Relaxed structures from a DFT study of O on C's site at the Si core of the basal 90° Shockley partial in SiC (P63mc)

They can include metastable forms and reference structures, such as a clean host or a free molecule. Learned potentials proposed many of the starting structures, and made any amorphous part.

The defect in the dipole's cell (C447OSi448, charge -2), relaxed in r2SCAN:
896
Lattice="19.5527 -20.1928 -1.5565 17.7566 20.1928 1.5522 0 0 12.3107" pbc="T T T"
Si 8.974 -2.387 -0.186
C 8.89 -5.504 -0.065
C 17.573 -17.966 -0.023
Si 19.361 -17.344 -0.015
C 19.452 -15.449 -0.015
Si 15.932 -14.799 -0.018
Si 21.239 -14.824 -0.014
C 15.969 -12.906 -0.015
C 21.283 -12.921 -0.014
Si 14.203 -12.279 -0.019
Si 19.51 -12.288 -0.014
Si 24.852 -12.308 -0.019
C 14.205 -10.402 -0.017
C 19.521 -10.396 -0.012
C 24.865 -10.399 -0.012
Si 12.429 -9.792 -0.019
Si 17.742 -9.765 -0.013
Si 23.083 -9.754 -0.01
Si 28.433 -9.761 -0.013
C 12.412 -7.916 -0.022
C 17.721 -7.872 -0.01
C 23.074 -7.849 -0.005
C 28.445 -7.838 -0.003
Si 8.884 -7.354 -0.039
Si 14.172 -7.283 -0.014
Si 19.492 -7.238 -0.007
Si 24.856 -7.199 -0.002
Si 30.24 -7.218 -0.008
C 14.13 -5.405 -0.008
C 19.437 -5.35 -0.003
C 24.824 -5.301 0.005
C 30.275 -5.317 -0.007
Si 10.645 -4.888 -0.02
Si 5.408 -4.813 -0.024
Si 15.876 -4.747 -0.004
Si 21.204 -4.7 -0.001
Si 32.085 -4.691 -0.008
Si 26.609 -4.628 0.044
C 10.652 -3.056 -0.009
C 5.49 -2.926 -0.021
C 15.773 -2.857 0.005
C 21.082 -2.81 0
C 32.175 -2.788 -0.011
Si 13.99 -2.254 0.006
Si 3.789 -2.238 0.008
Si 19.268 -2.194 0.003
Si 24.647 -2.095 0.009
Si 30.38 -2.108 -0.034
C 13.781 -0.366 0.03
C 19.04 -0.312 0.007
C 36.006 -0.304 -0.012
C 26.557 -2.722 0.1
C 4.054 -0.345 0.069
Si 5.93 0.243 0.121
Si 11.99 0.228 0.072
Si 27.133 0.424 0.278
Si 9.404 0.204 1.202
C 8.071 -3.028 1.361
Si 25.068 0.479 1.415
C 8.965 2.095 1.413
C 20.229 -17.98 1.527
Si 22.035 -17.362 1.533
C 22.118 -15.466 1.527
C 16.805 -15.432 1.521
Si 23.917 -14.85 1.521
Si 18.58 -14.809 1.523
C 13.325 -12.882 1.521
C 18.623 -12.912 1.524
C 23.953 -12.939 1.522
Si 16.854 -12.282 1.522
Si 22.177 -12.294 1.525
C 11.549 -10.41 1.519
C 16.86 -10.397 1.524
C 22.19 -10.395 1.529
C 27.54 -10.411 1.526
Si 9.773 -9.809 1.516
Si 15.084 -9.777 1.523
Si 20.408 -9.76 1.528
Si 25.76 -9.752 1.528
C 9.765 -7.941 1.507
C 15.064 -7.893 1.524
C 20.391 -7.861 1.532
C 25.762 -7.835 1.535
Si 11.53 -7.326 1.522
Si 16.826 -7.255 1.529
Si 22.169 -7.221 1.534
Si 27.55 -7.186 1.541
C 6.257 -5.456 1.513
C 11.509 -5.463 1.528
C 16.773 -5.37 1.534
C 22.119 -5.33 1.539
Si 8.029 -4.878 1.455
Si 13.243 -4.787 1.53
Si 18.529 -4.723 1.537
Si 23.895 -4.667 1.54
Si 29.382 -4.651 1.532
C 2.889 -2.871 1.539
C 13.167 -2.896 1.544
C 18.411 -2.832 1.543
C 23.777 -2.778 1.542
C 29.451 -2.757 1.528
Si 6.372 -2.358 1.524
Si 11.396 -2.311 1.526
Si 16.612 -2.215 1.547
Si 21.943 -2.165 1.54
Si 33.116 -2.171 1.525
C 1.344 -0.317 1.546
C 21.67 -0.291 1.54
C 33.353 -0.28 1.49
Si 19.889 0.326 1.548
Si 35.149 0.334 1.517
Si 29.886 0.385 1.514
C 3.351 2.194 1.548
C 19.721 2.221 1.546
C 30.077 2.288 1.545
C 24.919 2.357 1.537
Si 5.178 2.797 1.542
Si 10.751 2.756 1.516
Si 16.154 2.82 1.549
Si 21.474 2.859 1.54
Si 31.844 2.887 1.532
C 5.246 4.697 1.534
C 10.686 4.659 1.531
C 16.066 4.711 1.544
C 21.393 4.75 1.543
C 26.667 4.818 1.548
C 31.918 4.778 1.534
Si 7.054 5.308 1.508
Si 12.469 5.314 1.54
Si 17.839 5.353 1.543
Si 23.148 5.4 1.543
Si 28.421 5.443 1.531
C 7.076 7.229 1.528
C 12.443 7.224 1.541
C 17.797 7.25 1.542
C 23.115 7.284 1.541
C 28.424 7.317 1.532
Si 10.654 7.853 1.539
Si 16.014 7.868 1.542
Si 21.342 7.885 1.54
Si 26.65 7.91 1.536
C 10.659 9.768 1.544
C 16.007 9.763 1.543
C 21.328 9.766 1.539
C 26.644 9.777 1.531
Si 14.23 10.4 1.544
Si 19.559 10.395 1.541
Si 24.868 10.381 1.534
C 14.253 12.305 1.548
C 19.572 12.287 1.542
C 24.866 12.251 1.531
Si 16.04 12.929 1.546
Si 21.347 12.897 1.539
C 16.097 14.823 1.548
C 21.39 14.781 1.54
Si 17.891 15.45 1.547
Si 16.253 17.994 1.549
C 27.556 -5.275 1.556
Si 27.65 -2.061 1.618
C 11.153 -0.421 1.593
C 16.385 -0.331 1.565
Si 3.148 0.302 1.564
Si 14.569 0.284 1.587
C 14.379 2.177 1.552
Si 26.674 2.934 1.564
C 18.006 17.346 1.553
C 6.743 -0.523 1.757
C 28.12 -0.215 1.801
C 8.276 -0.527 2.471
Si 8.808 -2.358 2.905
Si 8.883 -7.341 3.041
C 8.878 -5.479 3.017
Si 10.618 -4.832 3.048
C 24.356 -0.242 3.03
C 30.812 -0.243 3.008
Si 32.552 0.359 3.044
Si 7.939 2.719 2.971
C 7.952 4.641 3.026
C 17.575 -17.964 3.058
Si 19.362 -17.341 3.064
C 19.452 -15.448 3.063
Si 15.946 -14.783 3.061
Si 21.238 -14.822 3.064
C 15.977 -12.896 3.062
C 21.282 -12.92 3.064
Si 14.207 -12.278 3.062
Si 19.509 -12.287 3.064
Si 24.853 -12.309 3.059
C 14.207 -10.403 3.062
C 19.52 -10.395 3.067
C 24.867 -10.399 3.067
Si 12.432 -9.796 3.058
Si 17.741 -9.766 3.065
Si 23.084 -9.753 3.068
Si 28.433 -9.758 3.068
C 12.419 -7.925 3.056
C 17.72 -7.873 3.068
C 23.077 -7.845 3.073
C 28.443 -7.833 3.08
Si 14.174 -7.284 3.061
Si 19.491 -7.238 3.071
Si 24.859 -7.193 3.074
Si 30.235 -7.202 3.078
C 14.134 -5.406 3.065
C 19.436 -5.351 3.076
C 24.831 -5.289 3.078
C 30.263 -5.289 3.085
Si 5.409 -4.819 3.062
Si 15.876 -4.745 3.074
Si 21.203 -4.701 3.078
Si 32.086 -4.693 3.074
Si 26.62 -4.61 3.084
C 5.496 -2.94 3.071
C 10.574 -2.936 3.056
C 15.77 -2.853 3.083
C 21.081 -2.812 3.082
C 32.183 -2.801 3.076
C 26.563 -2.69 3.092
Si 3.784 -2.248 3.078
Si 13.981 -2.248 3.088
Si 19.268 -2.195 3.083
Si 24.672 -2.11 3.059
Si 30.404 -2.1 3.063
C 13.695 -0.366 3.143
C 3.97 -0.349 3.107
C 19.037 -0.313 3.085
C 36.003 -0.302 3.067
Si 5.763 0.24 3.145
Si 0.499 0.321 3.088
Si 17.246 0.31 3.093
Si 22.539 0.351 3.06
C 6.066 2.131 3.066
C 11.66 2.119 3.087
C 17.068 2.204 3.086
C 22.351 2.244 3.083
C 32.709 2.256 3.066
C 27.529 2.384 3.14
Si 13.453 2.781 3.091
Si 18.828 2.84 3.082
Si 24.077 2.913 3.084
Si 34.478 2.868 3.069
Si 29.273 2.995 3.079
C 13.375 4.68 3.082
C 18.739 4.73 3.081
C 24.03 4.794 3.087
C 29.299 4.853 3.071
Si 9.757 5.279 3.066
Si 15.158 5.333 3.083
Si 20.502 5.37 3.079
Si 25.785 5.431 3.081
Si 31.066 5.433 3.072
C 9.757 7.206 3.076
C 15.121 7.237 3.082
C 20.461 7.262 3.079
C 25.769 7.307 3.075
Si 7.977 7.864 3.071
Si 13.334 7.858 3.082
Si 18.684 7.876 3.08
Si 23.995 7.899 3.076
Si 29.307 7.914 3.072
C 13.333 9.763 3.084
C 18.672 9.764 3.08
C 23.984 9.77 3.074
Si 11.554 10.415 3.085
Si 16.899 10.398 3.082
Si 22.212 10.388 3.077
C 11.573 12.333 3.092
C 16.92 12.296 3.083
C 22.217 12.271 3.077
Si 13.368 12.95 3.086
Si 18.7 12.917 3.082
Si 23.991 12.867 3.07
C 13.417 14.847 3.088
C 18.755 14.807 3.084
Si 20.538 15.427 3.082
Si 15.222 15.468 3.087
C 15.332 17.365 3.088
Si 18.91 17.979 3.092
Si 11.82 0.219 3.188
Si 27.861 0.57 3.453
Si 8.337 0.213 4.293
C 8.057 -3.007 4.495
Si 29.963 0.539 4.48
C 8.793 2.081 4.503
C 20.227 -17.978 4.604
Si 22.032 -17.359 4.608
C 22.117 -15.464 4.602
C 16.805 -15.433 4.599
Si 18.58 -14.81 4.603
Si 23.916 -14.848 4.596
C 13.323 -12.885 4.6
C 18.623 -12.912 4.604
C 23.952 -12.938 4.598
Si 16.855 -12.281 4.603
Si 22.177 -12.293 4.603
C 11.55 -10.407 4.596
C 16.86 -10.396 4.604
C 22.191 -10.393 4.607
C 27.539 -10.41 4.603
Si 9.773 -9.809 4.591
Si 15.084 -9.774 4.601
Si 20.409 -9.758 4.606
Si 25.76 -9.748 4.606
C 9.766 -7.943 4.579
C 15.063 -7.889 4.602
C 20.394 -7.859 4.61
C 25.762 -7.828 4.614
Si 11.529 -7.324 4.586
Si 16.826 -7.254 4.607
Si 22.172 -7.217 4.612
Si 27.545 -7.17 4.618
C 6.257 -5.462 4.595
C 11.507 -5.458 4.581
C 16.773 -5.37 4.612
C 22.127 -5.323 4.617
C 27.537 -5.242 4.633
Si 8.021 -4.869 4.554
Si 13.249 -4.798 4.604
Si 18.53 -4.723 4.616
Si 23.907 -4.659 4.619
Si 29.339 -4.594 4.611
C 2.892 -2.865 4.619
C 13.181 -2.918 4.615
C 18.412 -2.832 4.622
C 23.807 -2.764 4.621
C 29.34 -2.625 4.606
Si 11.415 -2.365 4.627
Si 6.375 -2.299 4.607
Si 16.614 -2.216 4.623
Si 21.953 -2.165 4.618
Si 33.129 -2.172 4.603
C 1.357 -0.316 4.638
C 16.4 -0.331 4.631
C 21.683 -0.289 4.604
C 33.373 -0.282 4.595
Si 14.595 0.286 4.644
Si 19.892 0.326 4.616
Si 35.158 0.336 4.609
Si 25.094 0.385 4.611
C 3.364 2.189 4.632
C 14.396 2.18 4.625
C 19.718 2.221 4.621
C 24.952 2.289 4.626
C 30.144 2.396 4.608
Si 10.682 2.684 4.6
Si 5.198 2.782 4.626
Si 16.163 2.823 4.624
Si 21.468 2.86 4.619
Si 31.889 2.934 4.608
C 10.653 4.618 4.611
C 5.254 4.687 4.615
C 16.07 4.713 4.621
C 21.391 4.751 4.618
C 26.656 4.847 4.63
C 31.941 4.811 4.61
Si 7.061 5.295 4.588
Si 12.452 5.294 4.617
Si 17.842 5.354 4.62
Si 23.144 5.409 4.616
Si 28.422 5.448 4.617
C 7.079 7.221 4.606
C 12.435 7.213 4.619
C 17.798 7.251 4.619
C 23.113 7.29 4.615
C 28.424 7.32 4.614
Si 10.652 7.854 4.616
Si 16.015 7.868 4.62
Si 21.34 7.887 4.617
Si 26.649 7.913 4.612
C 10.657 9.769 4.621
C 16.008 9.763 4.62
C 21.327 9.767 4.616
C 26.643 9.777 4.607
Si 14.231 10.403 4.621
Si 19.558 10.395 4.619
Si 24.869 10.384 4.611
C 14.254 12.308 4.624
C 19.571 12.286 4.62
C 24.867 12.257 4.608
Si 16.041 12.93 4.622
Si 21.346 12.897 4.617
C 16.098 14.823 4.624
C 21.389 14.779 4.619
Si 17.892 15.451 4.624
C 18.007 17.349 4.63
Si 16.254 17.995 4.626
Si 27.366 -2.048 4.677
C 6.592 -0.403 4.686
Si 3.175 0.298 4.664
Si 26.662 2.984 4.652
C 11.022 -0.535 4.837
C 26.858 -0.226 4.771
C 9.48 -0.555 5.513
Si 8.973 -2.387 5.97
C 17.574 -17.966 6.138
Si 19.362 -17.343 6.144
C 19.452 -15.449 6.142
Si 15.935 -14.797 6.137
Si 21.239 -14.823 6.143
C 15.971 -12.904 6.139
C 21.283 -12.92 6.142
Si 14.205 -12.275 6.138
Si 19.51 -12.287 6.143
Si 24.852 -12.307 6.137
C 14.205 -10.399 6.138
C 19.521 -10.395 6.145
C 24.866 -10.396 6.144
Si 12.429 -9.79 6.136
Si 17.742 -9.764 6.144
Si 23.084 -9.75 6.146
Si 28.432 -9.756 6.143
C 12.412 -7.915 6.133
C 17.722 -7.871 6.146
Si 8.883 -7.354 6.116
Si 14.172 -7.283 6.142
Si 19.493 -7.237 6.149
Si 30.236 -7.203 6.14
C 8.889 -5.503 6.09
C 14.13 -5.405 6.147
C 30.265 -5.29 6.135
Si 10.645 -4.888 6.135
Si 5.408 -4.813 6.132
Si 32.084 -4.688 6.142
C 10.652 -3.056 6.146
C 5.49 -2.926 6.135
C 32.173 -2.788 6.134
Si 30.384 -2.096 6.123
C 36.007 -0.303 6.148
C 24.247 -0.25 6.148
C 30.69 -0.214 6.065
Si 32.506 0.367 6.114
C 11.687 2.12 6.143
C 32.704 2.257 6.144
Si 7.95 2.723 6.09
C 7.955 4.644 6.126
C 24.025 4.806 6.149
Si 9.757 5.282 6.145
Si 7.976 7.865 6.148
Si 23.991 12.865 6.149
C 23.078 -7.842 6.151
C 28.443 -7.828 6.153
Si 24.861 -7.188 6.154
C 19.439 -5.348 6.154
C 24.833 -5.281 6.164
Si 15.876 -4.747 6.152
Si 21.208 -4.698 6.157
Si 26.622 -4.602 6.195
C 15.773 -2.857 6.161
C 21.091 -2.807 6.162
Si 13.99 -2.254 6.161
Si 3.789 -2.238 6.164
Si 19.272 -2.194 6.161
Si 24.646 -2.098 6.191
C 13.781 -0.367 6.186
C 4.053 -0.345 6.224
C 19.049 -0.311 6.166
Si 11.99 0.228 6.228
Si 0.492 0.323 6.165
Si 17.242 0.31 6.173
Si 22.502 0.349 6.156
C 6.096 2.14 6.182
C 17.066 2.203 6.166
C 22.343 2.248 6.156
C 27.507 2.385 6.194
Si 13.465 2.793 6.155
Si 18.828 2.838 6.163
Si 24.068 2.927 6.155
Si 34.477 2.866 6.151
Si 29.262 2.952 6.157
C 13.38 4.687 6.157
C 18.739 4.729 6.16
C 29.292 4.83 6.154
Si 15.161 5.337 6.158
Si 20.503 5.369 6.158
Si 31.06 5.425 6.15
Si 25.775 5.457 6.159
C 9.757 7.208 6.153
C 15.123 7.239 6.158
C 20.462 7.262 6.156
C 25.764 7.325 6.152
Si 13.334 7.858 6.156
Si 18.684 7.876 6.158
Si 23.991 7.906 6.153
Si 29.309 7.92 6.15
C 13.334 9.762 6.158
C 18.672 9.765 6.158
C 23.981 9.775 6.151
Si 11.555 10.415 6.16
Si 16.899 10.398 6.159
Si 22.21 10.39 6.155
C 11.576 12.33 6.164
C 16.92 12.296 6.161
C 22.216 12.272 6.155
Si 13.37 12.949 6.163
Si 18.7 12.918 6.16
C 13.42 14.845 6.165
C 18.755 14.809 6.162
Si 20.539 15.43 6.161
Si 15.225 15.466 6.164
C 15.339 17.362 6.165
Si 18.912 17.98 6.172
C 26.566 -2.68 6.26
Si 5.929 0.243 6.276
Si 27.172 0.561 6.457
Si 9.404 0.204 7.357
C 8.071 -3.028 7.517
Si 8.029 -4.878 7.61
Si 29.924 0.397 7.647
Si 25.131 0.535 7.641
C 8.965 2.095 7.568
C 20.228 -17.981 7.685
Si 22.034 -17.363 7.689
C 22.117 -15.466 7.683
C 16.801 -15.436 7.676
Si 18.577 -14.811 7.679
Si 23.916 -14.85 7.676
C 13.329 -12.878 7.676
C 18.621 -12.913 7.68
C 23.952 -12.939 7.677
Si 16.853 -12.284 7.679
Si 22.177 -12.292 7.681
C 11.55 -10.407 7.676
C 16.86 -10.398 7.68
C 22.192 -10.392 7.684
C 27.539 -10.409 7.68
Si 9.773 -9.809 7.673
Si 15.084 -9.777 7.679
Si 20.409 -9.758 7.684
Si 25.761 -9.748 7.684
C 9.765 -7.941 7.663
C 15.064 -7.892 7.68
C 20.395 -7.859 7.688
C 25.765 -7.827 7.691
Si 11.53 -7.326 7.678
Si 16.826 -7.255 7.685
Si 22.173 -7.216 7.69
Si 27.55 -7.175 7.699
C 6.257 -5.455 7.669
C 11.509 -5.463 7.683
C 16.773 -5.37 7.69
C 22.127 -5.324 7.697
C 27.561 -5.253 7.715
Si 13.243 -4.787 7.685
Si 18.53 -4.723 7.693
Si 23.905 -4.655 7.706
Si 29.39 -4.653 7.69
C 2.889 -2.871 7.694
C 13.166 -2.896 7.699
C 18.411 -2.832 7.698
C 23.797 -2.766 7.724
C 29.467 -2.762 7.684
Si 6.372 -2.358 7.68
Si 11.396 -2.311 7.682
Si 16.612 -2.216 7.702
Si 21.954 -2.162 7.71
Si 33.119 -2.174 7.678
C 11.152 -0.421 7.748
C 1.343 -0.317 7.704
C 16.386 -0.331 7.719
C 21.692 -0.286 7.709
C 33.349 -0.281 7.663
C 28.202 -0.227 7.72
Si 3.148 0.302 7.721
Si 14.569 0.284 7.741
Si 19.9 0.328 7.708
Si 35.148 0.335 7.681
C 3.35 2.194 7.704
C 14.38 2.177 7.707
C 19.723 2.222 7.702
C 30.086 2.293 7.687
C 24.911 2.398 7.706
Si 5.178 2.797 7.698
Si 10.751 2.757 7.671
Si 16.155 2.82 7.704
Si 21.474 2.861 7.702
Si 31.85 2.891 7.685
Si 26.65 3.032 7.722
C 5.246 4.697 7.69
C 10.686 4.659 7.687
C 16.066 4.712 7.699
C 21.394 4.752 7.698
C 31.923 4.782 7.687
C 26.655 4.886 7.699
Si 7.054 5.309 7.664
Si 12.469 5.315 7.695
Si 17.84 5.353 7.698
Si 23.147 5.408 7.697
Si 28.424 5.464 7.69
C 7.076 7.229 7.683
C 12.442 7.225 7.696
C 17.797 7.25 7.697
C 23.116 7.29 7.692
C 28.426 7.332 7.688
Si 10.653 7.854 7.693
Si 16.014 7.868 7.698
Si 21.342 7.887 7.695
Si 26.649 7.916 7.693
C 10.657 9.769 7.697
C 16.007 9.763 7.698
C 21.327 9.768 7.694
C 26.643 9.781 7.686
Si 14.23 10.4 7.698
Si 19.558 10.395 7.697
Si 24.867 10.383 7.69
C 14.254 12.305 7.7
C 19.572 12.287 7.698
C 24.865 12.253 7.686
Si 16.041 12.929 7.7
Si 21.347 12.898 7.695
C 16.099 14.822 7.702
C 21.389 14.781 7.696
Si 17.892 15.45 7.702
C 18.007 17.346 7.707
Si 16.255 17.995 7.704
Si 27.681 -2.049 7.75
C 6.743 -0.523 7.912
C 8.276 -0.527 8.626
Si 8.808 -2.358 9.06
Si 7.939 2.719 9.127
C 17.566 -17.967 9.215
Si 19.356 -17.343 9.22
C 19.449 -15.449 9.219
Si 15.937 -14.791 9.216
Si 21.236 -14.823 9.219
C 15.974 -12.901 9.218
C 21.28 -12.92 9.219
Si 14.206 -12.28 9.218
Si 19.508 -12.288 9.22
Si 24.854 -12.309 9.214
C 14.207 -10.403 9.219
C 19.52 -10.395 9.222
C 24.868 -10.399 9.221
Si 12.432 -9.796 9.215
Si 17.741 -9.766 9.221
Si 28.433 -9.76 9.221
Si 23.087 -9.749 9.223
C 12.419 -7.926 9.212
C 17.721 -7.873 9.223
C 23.083 -7.838 9.228
C 28.445 -7.836 9.232
Si 8.883 -7.342 9.197
Si 14.174 -7.284 9.217
Si 19.491 -7.238 9.227
Si 24.869 -7.183 9.231
Si 30.242 -7.22 9.225
C 8.878 -5.479 9.173
C 14.133 -5.406 9.22
C 19.436 -5.351 9.231
C 24.849 -5.27 9.238
C 30.279 -5.323 9.227
Si 5.409 -4.819 9.218
Si 10.618 -4.832 9.203
Si 15.876 -4.745 9.229
Si 21.204 -4.7 9.234
Si 32.094 -4.704 9.226
C 5.496 -2.94 9.226
C 10.574 -2.937 9.212
C 15.769 -2.853 9.238
C 21.08 -2.813 9.238
C 32.196 -2.811 9.225
Si 3.784 -2.248 9.234
Si 13.98 -2.248 9.243
Si 19.268 -2.195 9.238
Si 30.421 -2.134 9.218
C 19.038 -0.313 9.236
C 30.76 -0.262 9.175
C 35.999 -0.303 9.228
C 24.386 -0.217 9.226
Si 0.497 0.32 9.246
Si 17.247 0.31 9.246
Si 22.569 0.355 9.244
Si 32.515 0.353 9.214
C 6.066 2.131 9.221
C 11.66 2.119 9.242
C 17.068 2.205 9.241
C 22.352 2.25 9.242
C 32.696 2.248 9.222
C 27.521 2.461 9.228
Si 13.453 2.781 9.246
Si 18.828 2.841 9.239
Si 34.468 2.864 9.226
Si 29.26 2.996 9.218
C 7.952 4.641 9.181
C 13.376 4.68 9.237
C 18.74 4.731 9.236
C 24.025 4.82 9.242
C 29.306 4.862 9.219
Si 9.757 5.279 9.221
Si 15.158 5.333 9.238
Si 20.504 5.371 9.236
Si 25.782 5.449 9.248
Si 31.067 5.436 9.226
C 9.757 7.207 9.231
C 15.122 7.237 9.237
C 20.462 7.264 9.234
C 25.768 7.321 9.237
Si 7.977 7.865 9.226
Si 13.334 7.858 9.237
Si 18.685 7.876 9.235
Si 23.993 7.903 9.234
Si 29.311 7.918 9.229
C 13.334 9.762 9.238
C 18.672 9.765 9.235
C 23.982 9.773 9.23
Si 11.555 10.415 9.235
Si 16.899 10.398 9.237
Si 22.211 10.39 9.233
C 11.574 12.331 9.236
C 16.919 12.296 9.239
C 22.216 12.272 9.233
Si 13.369 12.948 9.237
Si 18.699 12.918 9.238
Si 23.99 12.867 9.226
C 13.418 14.845 9.237
C 18.754 14.808 9.24
Si 20.538 15.427 9.238
Si 15.223 15.467 9.239
C 15.334 17.364 9.24
Si 18.91 17.979 9.247
Si 26.645 -4.581 9.256
C 26.64 -2.594 9.297
Si 24.7 -2.065 9.251
C 13.695 -0.366 9.298
C 3.971 -0.35 9.263
Si 5.763 0.24 9.3
Si 11.82 0.219 9.343
Si 24.069 2.942 9.253
Si 27.594 0.58 9.376
Si 8.338 0.213 10.448
Si 29.785 0.512 10.59
Si 9.774 -9.81 10.748
C 9.766 -7.944 10.735
Si 11.529 -7.324 10.742
C 6.257 -5.462 10.75
C 11.507 -5.458 10.736
Si 8.021 -4.869 10.709
C 8.057 -3.007 10.65
C 8.793 2.081 10.658
C 30.103 2.364 10.749
Si 7.061 5.295 10.743
C 20.226 -17.979 10.758
Si 22.031 -17.359 10.763
C 22.116 -15.464 10.756
C 16.799 -15.437 10.755
Si 18.576 -14.812 10.758
Si 23.916 -14.848 10.751
C 13.322 -12.892 10.755
C 18.621 -12.914 10.759
C 23.952 -12.938 10.752
Si 16.853 -12.284 10.758
Si 22.176 -12.293 10.757
C 11.55 -10.41 10.753
C 16.86 -10.398 10.759
C 22.191 -10.394 10.76
C 27.539 -10.412 10.757
Si 15.084 -9.775 10.757
Si 20.409 -9.759 10.761
Si 25.761 -9.751 10.761
C 15.063 -7.89 10.758
C 20.394 -7.859 10.764
C 25.763 -7.832 10.769
Si 16.825 -7.255 10.762
Si 22.172 -7.217 10.768
Si 27.547 -7.178 10.773
C 16.772 -5.37 10.767
C 22.127 -5.325 10.771
C 27.55 -5.253 10.793
Si 13.249 -4.798 10.759
Si 18.529 -4.723 10.77
Si 23.907 -4.657 10.773
Si 29.382 -4.66 10.764
C 2.891 -2.865 10.774
C 13.181 -2.918 10.77
C 18.41 -2.832 10.775
C 23.805 -2.768 10.77
C 29.431 -2.76 10.752
Si 11.415 -2.364 10.782
Si 6.376 -2.299 10.762
Si 16.613 -2.216 10.777
Si 21.954 -2.162 10.772
Si 33.124 -2.176 10.763
C 6.592 -0.403 10.842
C 1.358 -0.317 10.793
C 16.399 -0.331 10.784
C 21.666 -0.292 10.753
C 33.348 -0.286 10.756
Si 3.175 0.298 10.82
Si 14.595 0.286 10.799
Si 19.888 0.326 10.77
Si 35.142 0.334 10.767
Si 25.277 0.47 10.799
C 3.365 2.188 10.787
C 14.395 2.18 10.78
C 19.717 2.222 10.777
C 24.943 2.351 10.776
Si 10.682 2.684 10.755
Si 5.198 2.782 10.782
Si 16.162 2.823 10.779
Si 21.469 2.861 10.777
Si 31.854 2.912 10.758
Si 26.673 2.968 10.793
C 10.653 4.618 10.766
C 5.254 4.687 10.77
C 16.071 4.713 10.776
C 21.391 4.753 10.775
C 26.668 4.844 10.788
C 31.93 4.797 10.763
Si 12.452 5.294 10.772
Si 17.842 5.354 10.775
Si 23.144 5.415 10.777
Si 28.427 5.444 10.769
C 7.079 7.221 10.76
C 12.435 7.213 10.774
C 17.799 7.251 10.774
C 23.113 7.294 10.773
C 28.428 7.32 10.768
Si 10.652 7.854 10.77
Si 16.015 7.868 10.775
Si 21.34 7.888 10.773
Si 26.652 7.911 10.773
C 10.658 9.769 10.774
C 16.007 9.763 10.775
C 21.326 9.768 10.772
C 26.644 9.776 10.765
Si 14.23 10.402 10.776
Si 19.557 10.395 10.774
Si 24.869 10.383 10.767
C 14.253 12.308 10.778
C 19.571 12.287 10.776
C 24.867 12.256 10.764
Si 16.04 12.93 10.777
Si 21.346 12.897 10.773
C 16.097 14.824 10.779
C 21.389 14.779 10.775
Si 17.891 15.451 10.78
C 18.005 17.349 10.785
Si 16.251 17.995 10.782
Si 27.59 -2.17 10.933
C 11.023 -0.535 10.992
O 27.985 -0.734 11.654
C 9.481 -0.555 11.668
C 30.618 -0.21 12.207
Si 7.95 2.723 12.246
C 24.213 -0.264 12.255
Si 0.491 0.322 12.318
Si 17.238 0.309 12.328
Si 22.496 0.343 12.29
Si 32.456 0.366 12.267
C 6.096 2.14 12.338
C 11.687 2.12 12.298
C 17.064 2.203 12.321
C 22.345 2.244 12.311
C 27.524 2.29 12.335
C 32.684 2.253 12.297
Si 13.465 2.793 12.31
Si 18.827 2.838 12.318
Si 24.07 2.931 12.303
Si 29.253 2.925 12.309
Si 34.463 2.862 12.304
C 7.956 4.644 12.281
C 13.38 4.686 12.312
C 18.738 4.729 12.315
C 24.025 4.809 12.311
C 29.29 4.813 12.308
Si 9.758 5.282 12.3
Si 15.161 5.336 12.313
Si 20.503 5.37 12.314
Si 25.786 5.432 12.32
Si 31.055 5.415 12.304
C 9.758 7.208 12.308
C 15.123 7.238 12.313
C 20.461 7.263 12.313
C 25.769 7.309 12.313
Si 7.977 7.864 12.303
Si 13.335 7.857 12.312
Si 18.684 7.876 12.314
Si 23.995 7.899 12.312
Si 29.308 7.915 12.306
C 13.335 9.76 12.314
C 18.671 9.765 12.314
C 23.984 9.77 12.308
Si 11.557 10.41 12.315
Si 16.899 10.398 12.315
Si 22.212 10.388 12.31
C 11.578 12.322 12.32
C 16.919 12.297 12.316
C 22.217 12.27 12.31
Si 13.369 12.946 12.32
Si 18.699 12.918 12.315
Si 23.991 12.864 12.305
C 13.422 14.842 12.323
C 18.754 14.809 12.317
Si 20.538 15.43 12.316
Si 15.225 15.466 12.32
C 15.337 17.362 12.322
Si 18.911 17.98 12.327
